Relaxed structures: P4/mmm FePt(101) on R-3c LaAlO3(0001)

4 cells of FePt(101) on 2 of LaAlO3(0001), with [1-1-1] along [2-1-10]; the film is strained by +0.6% and −1.9% in the plane and +0.7% along its normal. The learned potential PET-MAD placed the film on the substrate, for up to three pairs of terminations. DFT then relaxed up to 6 Å on each side of the interface, with the rest of the substrate held and the rest of the film rigid, and the same atoms of each slab alone.

The interface (18 Al, 24 Fe, 18 La, 54 O and 24 Pt atoms), relaxed in r2SCAN+rVV10:
138
Lattice="-2.6748 4.6329 0 -8.0244 -4.6329 0 0 0 46.08" pbc="T T F"
O -5.95 2.6 6.638
La -5.327 -2.929 6.899
O -6.594 -0.942 7.063
O -9.304 -0.268 7.202
Al -8.057 -1.295 8.079
Al -5.385 3.041 8.177
O -6.782 -2.535 9.037
O -2.523 -0.035 8.975
O -4.114 2.171 9.032
O -9.333 -2.216 9.062
O -4.148 -2.184 9.099
La -10.658 -0.005 9.056
La -5.385 -0.006 9.143
O -7.773 -0.012 9.311
Al -2.652 1.532 10.03
Al -5.378 -3.07 10.222
O -5.556 -1.486 11.225
O -3.944 0.643 11.215
O -2.798 3.088 11.216
La -8.071 -1.582 11.272
La -2.634 -1.514 11.314
O -9.307 0.681 11.3
O -1.303 0.866 11.255
O -6.605 1.007 11.328
Al -5.362 0.017 12.345
Al 0 0.002 12.336
O -7.874 -3.089 13.434
La -5.35 -3.089 13.434
O -9.437 -0.902 13.434
O -4.087 -0.902 13.434
O -6.762 -0.642 13.434
O -1.413 -0.642 13.434
O -5.199 1.544 13.434
La -2.675 1.544 13.434
Al -8.024 -1.544 14.523
Al -2.675 -1.544 14.523
O -6.612 -2.186 15.612
O -8.175 0 15.612
La -5.35 0 15.612
O -2.825 0 15.612
La 0 0 15.612
O -6.612 2.186 15.612
O -1.262 2.186 15.612
O -3.937 2.447 15.612
Al -5.35 -3.089 16.701
Al -2.675 1.544 16.701
O -6.762 -3.73 17.79
La -8.024 -1.544 17.79
O -5.199 -1.544 17.79
La -2.675 -1.544 17.79
O -6.762 0.642 17.79
O -1.413 0.642 17.79
O -4.087 0.902 17.79
O -2.524 3.089 17.79
Al -5.35 0 18.879
Al 0 0 18.879
O -8.175 -3.089 19.968
La -5.35 -3.089 19.968
O -6.612 -0.902 19.968
O -9.287 -0.642 19.968
O -3.937 -0.642 19.968
O -5.5 1.544 19.968
La -2.675 1.544 19.968
O -3.937 3.73 19.968
Al -8.005 -1.568 21.064
Al -5.327 3.06 21.083
O -4.016 2.119 22.024
La -8.005 -4.62 22.138
O -6.687 -2.472 22.078
O -9.374 -2.259 22.141
La -5.352 -0.014 22.094
O -4.019 -2.279 22.219
O -7.861 -0.059 22.241
O -2.517 -0.077 22.251
Al -2.673 1.555 23.183
Al -8.036 1.521 23.341
O -2.863 3.117 24.149
O -5.528 -1.492 24.232
La -8.02 -1.534 24.33
O -9.422 0.717 24.289
O -4.039 0.808 24.281
La -2.725 -1.546 24.433
O -1.261 0.95 24.419
O -6.648 0.865 24.541
Al -5.307 -0.068 25.233
Al -2.614 4.468 25.336
O -9.348 -1.066 26.28
O -1.315 -0.756 26.394
O -4.12 -0.593 26.392
La -2.657 1.483 26.356
Fe -9.266 -0.814 28.244
Fe -4.116 -0.855 28.31
Fe -3.985 3.812 28.427
Fe -6.696 -0.801 28.568
Pt -8.009 -3.145 28.757
Pt -8.029 1.49 28.751
Pt -5.365 1.5 28.759
Pt -2.68 1.466 29.001
Pt -8.028 -0.947 30.744
Pt -5.343 -0.907 30.737
Pt -2.681 -0.896 30.698
Pt -2.661 3.734 30.697
Fe -6.626 -3.225 30.961
Fe -6.719 1.421 30.965
Fe -1.258 1.421 31.046
Fe -4.115 1.463 31.044
Fe -9.355 -1.701 33.039
Fe -6.671 -1.703 33.016
Fe -4.005 -1.697 33.022
Fe -4.029 2.954 33.012
Pt -8.01 -4.066 33.077
Pt -8.019 0.578 33.067
Pt -5.353 0.574 33.082
Pt -2.675 0.602 33.052
Pt -8.022 -2.491 35.249
Pt -5.348 -2.491 35.249
Fe -9.36 -0.174 35.249
Fe -6.685 -0.174 35.249
Fe -4.01 -0.174 35.249
Fe -1.335 -0.174 35.249
Pt -5.348 2.142 35.249
Pt -2.673 2.142 35.249
Fe -6.685 -3.182 37.462
Pt -8.022 -0.865 37.462
Pt -5.347 -0.865 37.462
Pt -2.673 -0.865 37.462
Fe -6.685 1.451 37.462
Fe -4.01 1.451 37.462
Fe -1.335 1.451 37.462
Pt -2.673 3.768 37.462
Pt -8.022 -3.872 39.675
Fe -9.36 -1.556 39.675
Fe -6.685 -1.556 39.675
Fe -4.01 -1.556 39.675
Pt -8.022 0.761 39.675
Pt -5.348 0.761 39.675
Pt -2.673 0.761 39.675
Fe -4.01 3.077 39.675

The strained slab of P4/mmm FePt(101) alone (24 Fe and 24 Pt atoms), relaxed in r2SCAN+rVV10:
48
Lattice="-2.6748 4.6329 0 -8.0244 -4.6329 0 0 0 25.6" pbc="T T F"
Fe -9.395 -0.956 7.219
Fe -6.72 -0.956 7.219
Fe -4.045 -0.956 7.219
Fe -4.045 3.677 7.219
Pt -8.058 -3.304 7.394
Pt -8.058 1.329 7.394
Pt -5.383 1.329 7.394
Pt -2.708 1.329 7.394
Pt -8.058 -1.316 9.437
Pt -5.383 -1.316 9.437
Pt -2.708 -1.316 9.437
Pt -2.708 3.317 9.437
Fe -6.721 -3.621 9.594
Fe -6.721 1.012 9.594
Fe -4.047 1.012 9.594
Fe -1.372 1.012 9.594
Pt -8.062 -4.434 11.714
Fe -9.399 -2.09 11.706
Fe -6.724 -2.09 11.706
Fe -4.05 -2.09 11.706
Pt -8.062 0.199 11.714
Pt -5.387 0.199 11.714
Pt -2.712 0.199 11.714
Fe -4.05 2.543 11.706
Pt -8.068 -2.889 13.906
Pt -5.394 -2.889 13.906
Fe -9.406 -0.573 13.906
Fe -6.731 -0.573 13.906
Fe -4.056 -0.573 13.906
Fe -1.381 -0.573 13.906
Pt -5.394 1.744 13.906
Pt -2.719 1.744 13.906
Fe -6.731 -3.58 16.119
Pt -8.068 -1.263 16.119
Pt -5.394 -1.263 16.119
Pt -2.719 -1.263 16.119
Fe -6.731 1.053 16.119
Fe -4.056 1.053 16.119
Fe -1.381 1.053 16.119
Pt -2.719 3.369 16.119
Pt -8.068 -4.271 18.332
Fe -9.406 -1.954 18.332
Fe -6.731 -1.954 18.332
Fe -4.056 -1.954 18.332
Pt -8.068 0.362 18.332
Pt -5.393 0.362 18.332
Pt -2.719 0.362 18.332
Fe -4.056 2.679 18.332
